Relaxed surfaces of Sr3CaO8 (I4/mcm)

Miller indices refer to the conventional cell with roughly a = 7.0 Å, c = 13.2 Å. A slab's termination, or an adsorbate's site, needn't be the most stable one. Unless it was free, the lattice is the bulk crystal's, which may come from another functional.

A (001) slab (4 Ca, 32 O and 12 Sr atoms), relaxed in r2SCAN with the first 24 atoms held:
48
Lattice="7.1047 0 0 0 7.1047 0 0 0 26.5614" pbc="T T F"
O 2.002 1.55 11.02
O 5.554 2.002 11.02
O 1.55 5.103 11.02
O 5.103 5.554 11.02
Sr 0 0 11.693
Ca 3.552 0 11.693
Ca 0 3.552 11.693
Sr 3.552 3.552 11.693
O 5.103 1.55 12.366
O 1.55 2.002 12.366
O 5.554 5.103 12.366
O 2.002 5.554 12.366
O 0 0 14.201
O 3.552 0 14.195
O 0 3.552 14.195
O 3.552 3.552 14.201
Sr 1.785 1.767 14.941
Sr 5.338 1.785 14.941
Sr 1.767 5.319 14.941
Sr 5.319 5.338 14.941
O 0 0 15.68
O 3.552 0 15.686
O 0 3.552 15.686
O 3.552 3.552 15.68
O 0 0 7.657
O 3.552 3.552 7.657
O 3.552 0 7.752
O 0 3.552 7.752
Sr 1.769 1.784 8.494
Sr 5.321 1.769 8.494
Sr 1.784 5.336 8.494
Sr 5.336 5.321 8.494
O 0 0 9.156
O 3.552 3.552 9.156
O 3.552 0 9.252
O 0 3.552 9.252
O 5.193 1.64 17.53
O 1.64 1.912 17.53
O 5.464 5.193 17.53
O 1.912 5.464 17.53
Ca 3.552 0 18.007
Ca 0 3.552 18.007
Sr 0 0 18.281
Sr 3.552 3.552 18.281
O 2.055 1.498 18.913
O 5.607 2.055 18.913
O 1.498 5.05 18.913
O 5.05 5.607 18.913

A (105) slab (10 Ca, 80 O and 30 Sr atoms), relaxed in r2SCAN with the first 48 atoms held:
120
Lattice="7.1047 0 0 -3.5523 18.912 0 0 0 26.5797" pbc="T T F"
O 0 5.311 11.37
O 3.552 5.313 11.375
O 2.002 15.004 11.36
O -1.55 18.802 11.405
Sr 1.767 7.226 11.463
Sr 5.319 7.244 11.457
O 0 9.157 11.544
O 3.552 9.159 11.55
O -1.55 14.58 11.515
Sr 0 16.691 11.46
Ca 3.552 16.691 11.46
O 2.002 18.378 11.56
O 0 1.977 12.595
O 3.552 1.975 12.59
O 1.55 11.667 12.58
O -2.002 15.466 12.625
Sr 1.785 3.89 12.683
Sr 5.338 3.908 12.677
O -2.002 11.244 12.735
Ca 0 13.355 12.68
Sr 3.552 13.355 12.68
O 0 5.823 12.77
O 3.552 5.821 12.764
O 1.55 15.042 12.78
O 2.002 8.331 13.8
O -1.55 12.13 13.845
O 0 17.552 13.815
O 3.552 17.55 13.81
Sr 1.767 0.554 13.903
Sr 5.319 0.571 13.897
Sr 0 10.019 13.9
Ca 3.552 10.019 13.9
O 0 2.485 13.984
O 3.552 2.487 13.99
O 5.554 7.907 13.955
O 2.002 11.706 14
O 1.55 4.995 15.02
O 0 14.214 15.03
O 3.552 14.216 15.035
Ca 0 6.682 15.12
Sr 3.552 6.682 15.12
O 5.103 8.794 15.065
Sr -1.767 16.13 15.123
Sr 1.785 16.147 15.117
O 5.103 4.571 15.175
O 1.55 8.37 15.22
O 0 18.06 15.204
O 3.552 18.062 15.21
O 5.163 6.026 7.645
O 1.681 5.77 7.714
O -0.035 15.311 7.716
Sr -0.02 7.839 7.755
O 3.499 15.343 7.81
O 1.867 9.187 7.927
Sr -1.829 17.315 7.905
Sr 1.689 17.345 7.945
Ca 3.582 7.86 8.036
O 5.256 9.244 8.006
O 3.49 18.779 8.005
O -0.098 18.845 8.096
O 1.808 2.694 8.851
Sr 3.663 4.48 8.94
O -0.019 12.099 8.947
O 3.537 12.085 8.86
O 5.643 2.993 8.955
Ca 0.198 4.593 9.094
O 5.545 6.207 9.064
O 1.891 6.321 9.054
Sr 1.734 13.942 9.059
Sr -1.815 13.954 9.051
O -0.045 15.763 9.127
O 3.51 15.813 9.213
Ca 3.351 1.164 9.906
Sr 1.785 10.514 9.934
Sr -0.104 1.147 9.988
Sr -1.788 10.551 9.996
O 1.674 3.145 10.238
O 3.529 8.527 10.242
O 0.006 8.61 10.198
O 1.447 18.421 10.226
O 5.027 2.81 10.28
O 3.531 12.488 10.278
O -2.042 17.948 10.346
O -0.007 12.515 10.368
O 5.594 5.425 16.233
O 3.559 10.858 16.211
O 5.43 1.316 16.342
O 2.078 1.652 16.3
O 0.022 10.886 16.301
O 0.023 14.846 16.337
O 2.105 4.952 16.354
O 3.547 14.764 16.382
Sr 0.104 3.315 16.592
Sr -1.764 12.822 16.583
Sr 1.767 12.86 16.646
Ca 3.753 3.297 16.673
O 0.042 7.561 17.367
O 3.597 7.611 17.453
Sr -1.737 9.419 17.528
Sr 1.818 9.431 17.521
O 1.661 17.052 17.526
O -1.992 17.167 17.516
Ca 3.354 18.78 17.486
O 1.462 1.468 17.625
O 3.572 11.275 17.632
Sr -0.111 18.894 17.639
O 5.297 1.768 17.729
O 0.016 11.288 17.72
O 3.65 4.528 18.484
Ca -0.03 15.513 18.543
O 0.062 4.595 18.575
Sr 1.864 6.028 18.635
O -1.704 14.129 18.574
Sr 5.381 6.059 18.675
O 1.685 14.186 18.653
O 0.053 8.031 18.77
Sr 3.572 15.534 18.825
O 3.588 8.063 18.863
O -1.611 17.348 18.935
O 1.871 17.604 18.866

A (105) slab (10 Ca, 80 O and 30 Sr atoms), relaxed in r2SCAN with the first 48 atoms held:
120
Lattice="7.1047 0 0 -3.5523 18.912 0 0 0 26.5797" pbc="T T F"
O 0 5.311 11.37
O 3.552 5.313 11.375
O 2.002 15.004 11.36
O -1.55 18.802 11.405
Sr 1.767 7.226 11.463
Sr 5.319 7.244 11.457
O 0 9.157 11.544
O 3.552 9.159 11.55
O -1.55 14.58 11.515
Sr 0 16.691 11.46
Ca 3.552 16.691 11.46
O 2.002 18.378 11.56
O 0 1.977 12.595
O 3.552 1.975 12.59
O 1.55 11.667 12.58
O -2.002 15.466 12.625
Sr 1.785 3.89 12.683
Sr 5.338 3.908 12.677
O -2.002 11.244 12.735
Ca 0 13.355 12.68
Sr 3.552 13.355 12.68
O 0 5.823 12.77
O 3.552 5.821 12.764
O 1.55 15.042 12.78
O 2.002 8.331 13.8
O -1.55 12.13 13.845
O 0 17.552 13.815
O 3.552 17.55 13.81
Sr 1.767 0.554 13.903
Sr 5.319 0.571 13.897
Sr 0 10.019 13.9
Ca 3.552 10.019 13.9
O 0 2.485 13.984
O 3.552 2.487 13.99
O 5.554 7.907 13.955
O 2.002 11.706 14
O 1.55 4.995 15.02
O 0 14.214 15.03
O 3.552 14.216 15.035
Ca 0 6.682 15.12
Sr 3.552 6.682 15.12
O 5.103 8.794 15.065
Sr -1.767 16.13 15.123
Sr 1.785 16.147 15.117
O 5.103 4.571 15.175
O 1.55 8.37 15.22
O 0 18.06 15.204
O 3.552 18.062 15.21
O 1.687 5.819 7.709
O 5.114 6.084 7.67
O -0.033 15.318 7.712
Sr -0.05 7.861 7.771
O 3.504 15.356 7.807
O 1.815 9.244 7.925
Sr -1.824 17.329 7.897
Sr 1.695 17.365 7.944
Ca 3.51 7.902 8.006
O 5.213 9.256 7.991
O 3.501 18.796 7.996
O -0.094 18.861 8.068
O 1.814 2.701 8.847
Sr 3.674 4.486 8.946
O -0.025 12.105 8.949
O 3.532 12.094 8.863
O 5.669 3.012 8.976
Ca 0.256 4.586 9.102
O 5.584 6.173 9.061
O 1.908 6.322 9.072
Sr 1.736 13.947 9.054
Sr -1.815 13.96 9.052
O -0.043 15.771 9.12
O 3.51 15.812 9.213
Ca 3.341 1.156 9.896
Sr 1.775 10.527 9.948
Sr -0.102 1.138 9.997
Sr -1.791 10.55 9.988
O 1.704 3.122 10.248
O 3.539 8.539 10.236
O 0.003 8.604 10.199
O 1.436 18.414 10.228
O 5.026 2.794 10.277
O 3.531 12.496 10.281
O -2.028 17.937 10.345
O -0.007 12.523 10.368
O 5.58 5.436 16.235
O 3.56 10.851 16.211
O 5.401 1.339 16.332
O 2.078 1.667 16.303
O 0.022 10.878 16.299
O 0.013 14.835 16.344
O 2.117 4.96 16.352
O 3.549 14.769 16.38
Sr 0.102 3.324 16.583
Sr -1.761 12.824 16.592
Sr 1.777 12.847 16.632
Ca 3.763 3.305 16.684
O 0.043 7.561 17.366
O 3.595 7.602 17.46
Sr -1.738 9.413 17.528
Sr 1.817 9.426 17.526
O 1.645 17.052 17.508
O -2.032 17.201 17.519
Ca 3.296 18.788 17.478
O 1.436 1.45 17.604
O 3.577 11.268 17.631
Sr -0.122 18.887 17.633
O 5.291 1.76 17.733
O 0.02 11.28 17.716
O 3.646 4.513 18.512
O 0.052 4.578 18.584
Sr 1.857 6.008 18.636
O -1.661 14.117 18.588
Ca 0.042 15.472 18.574
Sr 5.377 6.045 18.683
O 1.737 14.13 18.655
O 0.048 8.017 18.772
Sr 3.602 15.513 18.809
O 3.585 8.055 18.867
O -1.561 17.29 18.909
O 1.865 17.554 18.871

A (110) slab (6 Ca, 48 O and 18 Sr atoms), relaxed in r2SCAN with the first 24 atoms held:
72
Lattice="8.2113 0 0 -2.0641 7.9476 0 0 0 28.2786" pbc="T T F"
O 3.573 0.412 12.724
O -0.5 3.562 12.724
O 7.626 0.452 13.043
Sr 5.642 1.987 13.043
O 3.659 3.521 13.043
O 2.489 4.426 13.043
Sr 0.505 5.961 13.043
Sr 4.61 5.961 13.03
O -1.479 7.495 13.043
Sr 1.537 1.987 13.056
O 6.647 4.386 13.362
O 2.574 7.536 13.362
Ca 4.106 0 15.555
O 2.126 1.531 15.555
O 6.37 1.828 15.555
O 4.915 2.146 15.555
O 0.947 2.443 15.555
Ca -1.032 3.974 15.555
Sr 3.082 3.984 15.555
O 0.842 5.296 15.555
O 5.2 5.505 15.555
O 4.021 6.417 15.555
O 0.168 6.625 15.555
Sr 6.139 7.937 15.555
O 6.635 4.395 7.726
O 2.585 7.527 7.726
O 7.641 0.475 8.05
O 3.644 3.499 8.05
O 2.471 4.407 8.05
Sr 4.61 5.961 8.041
O -1.461 7.515 8.05
Sr 1.537 1.987 8.077
Sr 5.642 1.987 8.095
Sr 0.505 5.961 8.095
O 3.578 0.408 8.356
O -0.504 3.566 8.356
Sr 0.008 0.01 10.52
O 5.986 1.326 10.538
O 2.127 1.53 10.527
O 0.947 2.443 10.527
O 5.299 2.648 10.538
Sr 3.066 3.964 10.52
Ca 7.161 3.988 10.527
O 5.199 5.505 10.513
O 1.231 5.795 10.538
O -0.221 6.127 10.538
O 4.022 6.416 10.513
Ca 2.059 7.934 10.527
O 6.654 4.38 17.736
O 2.567 7.541 17.736
O 7.635 0.463 18.082
Sr 1.537 1.987 18.077
Sr 5.642 1.987 18.095
O 3.65 3.51 18.082
O 2.48 4.415 18.082
Sr 0.505 5.961 18.095
Sr 4.61 5.961 18.072
O -1.471 7.506 18.082
O 3.588 0.4 18.432
O -0.515 3.574 18.432
Sr 3.094 4 20.532
O 5.203 5.503 20.489
O 4.018 6.419 20.489
Sr 6.127 7.921 20.532
Ca 4.068 0.029 20.592
O 5.958 1.309 20.598
O 2.128 1.53 20.597
O 0.946 2.444 20.597
O 5.327 2.665 20.598
Ca -0.994 3.944 20.592
O 1.241 5.826 20.598
O -0.231 6.096 20.598

A (114) slab (8 Ca, 64 O and 24 Sr atoms), relaxed in r2SCAN with the first 42 atoms held:
96
Lattice="10.0475 0 0 5.0238 11.9641 0 0 0 27.6691" pbc="T T F"
O 5.024 8.147 11.787
O 10.048 8.147 11.787
O 7.536 1.86 11.905
O 2.512 5.231 11.904
O 7.536 5.231 11.904
O 10.367 11.252 11.964
O 14.752 11.252 11.964
Sr 5.011 5.636 12.53
Sr 10.061 5.636 12.53
Ca 7.536 11.618 12.53
Ca 12.559 11.618 12.53
O 0.319 0.019 13.095
O 4.705 0.019 13.095
O 7.536 6.04 13.156
O 12.559 6.04 13.156
O 7.536 9.411 13.155
O 5.024 3.125 13.272
O 10.048 3.125 13.272
O 12.559 8.875 13.501
Sr 2.512 3.515 13.9
Sr 7.536 3.537 13.886
Sr 5.024 9.508 13.893
Sr 10.048 9.508 13.893
O 12.559 10.142 14.285
O 5.024 3.928 14.514
O 10.048 3.928 14.514
O 2.512 1.012 14.631
O 7.536 1.012 14.631
O 7.536 9.606 14.632
O 5.343 7.033 14.692
O 9.728 7.033 14.692
Sr 5.037 1.417 15.257
Sr 10.034 1.417 15.257
Ca 7.536 7.399 15.257
Ca 12.559 7.399 15.257
O 4.705 7.764 15.822
O 10.367 7.764 15.822
O 2.512 1.821 15.883
O 7.536 1.821 15.883
O 2.512 5.192 15.882
O 5.024 10.87 16
O 10.048 10.87 16
O 2.512 5.231 7.909
O 7.536 5.034 8.003
Sr 5.012 5.725 8.539
Sr 10.06 5.725 8.539
O 7.536 6.084 9.075
O 2.512 5.98 9.207
O 4.737 3.371 9.266
O 10.334 3.371 9.266
O 7.536 9.509 9.296
O 12.559 9.499 9.3
Ca 2.512 3.819 9.871
Ca 7.536 3.898 9.973
Sr 5.034 9.914 9.977
Sr 10.037 9.914 9.977
O 7.536 1.606 10.426
O 5.237 4.187 10.422
O 9.834 4.187 10.422
O 5.025 7.442 10.461
O 10.046 7.442 10.461
O 2.512 1.143 10.722
O 7.536 10.129 10.658
O 12.559 10.116 10.664
Sr 7.536 7.692 11.064
Sr 12.559 7.713 11.084
Sr 5.022 1.798 11.247
Sr 10.049 1.798 11.247
O 2.512 2.317 11.654
O 7.536 4.754 16.201
Sr 7.536 11.194 16.527
Sr 12.559 11.168 16.521
Sr 5.059 5.378 16.741
Sr 10.013 5.378 16.741
O 7.536 5.956 17.074
O 5.01 11.726 17.228
O 10.061 11.726 17.228
O 4.785 2.958 17.308
O 10.286 2.958 17.308
O 7.536 8.759 17.326
O 12.559 8.753 17.299
O 2.512 5.442 17.372
Ca 2.512 3.198 17.62
Ca 7.536 3.092 17.741
Sr 5.034 9.215 17.94
Sr 10.037 9.215 17.94
O 5.459 3.63 18.468
O 9.613 3.63 18.468
O 12.559 9.608 18.533
O 7.536 9.627 18.551
O 5.014 6.892 18.719
O 10.057 6.892 18.719
Sr 7.536 7.185 19.288
Sr 12.559 7.198 19.264
O 5.024 7.754 19.943
O 10.047 7.754 19.943
